Crystal record: TiHf6Zr2 (Amm2)

This crystal was derived from ScZr8 (P6/mmm; itself a constructed crystal) by replacing Sc by Ti, then replacing 75% of the Zr by Hf in an ordered pattern.

r2SCAN: meta-GGA DFT (our DFT code), gave the structure
HSE06: hybrid DFT (our DFT code), relaxed for itself
PBEsol: plane-wave DFT (our DFT code), relaxed for itself
PET-OMAD-S: machine-learned potential, relaxed for itself

Computing times, on virtual CPUs of a shared AMD EPYC server
Method | k-points | One run
r2SCAN (our DFT code) | 5×5×11 | 3.4 min on 1 CPU
r2SCAN (VASP) | 5×5×11 | not given
PBEsol (our DFT code) | 5×5×11 | 2.5 min on 1 CPU
r2SCAN+rVV10 (our DFT code) | 5×5×11 | 1.9 min on 1 CPU
OFR2 (VASP) | 5×5×11 | not given
HSE06 (our DFT code) | 5×5×10 | 2.6 min on 12 CPUs
PET-OMAD-S | n/a | under 1 s on 1 CPU
One run is the wall time to compute the 9-atom cell from scratch, at fixed geometry with those k-points, plus any analysis of its bands, orbitals and charges, which differs between methods.

HSE06 tends to make a metal's bands too wide and its moments too large, so a GGA is often nearer to measurement. The density of states is a broadened average over interpolated bands, and can be 20% or more from the value at the Fermi level itself.

The crystal is orthorhombic (Amm2). Its primitive cell in extended XYZ format, in Å:
9
Lattice="8.5691 0.0023 0 -4.2825 7.4176 0 0 0 3.067" pbc="T T T"
Ti -4.258 7.375 0
Hf -0.039 4.946 0
Hf 4.305 2.509 0
Hf 2.839 0.015 1.534
Hf 2.854 4.969 1.534
Hf -1.412 2.445 1.534
Hf -2.869 4.97 1.534
Zr 5.744 0.002 1.534
Zr 1.413 2.447 1.534

At 0 K, PET-OMAD-S finds no imaginary vibration in a supercell of 36 atoms. In r2SCAN it is unstable against its elements.

Property | r2SCAN | HSE06 | PBEsol | PET-OMAD-S
Formation energy (eV/atom) | 0.048 | 0.071 | 0.044 | 0.039
Volume per atom (Å³) | 21.66 | 21.89 | 20.97 | 21.09
Bulk modulus (GPa) | n/a | n/a | n/a | 103
Density of states within 0.4 eV of E_F (states/eV per atom) | 0.89 | 0.65 | 1.00 | n/a

It has no band gap in r2SCAN. It has none in HSE06 either.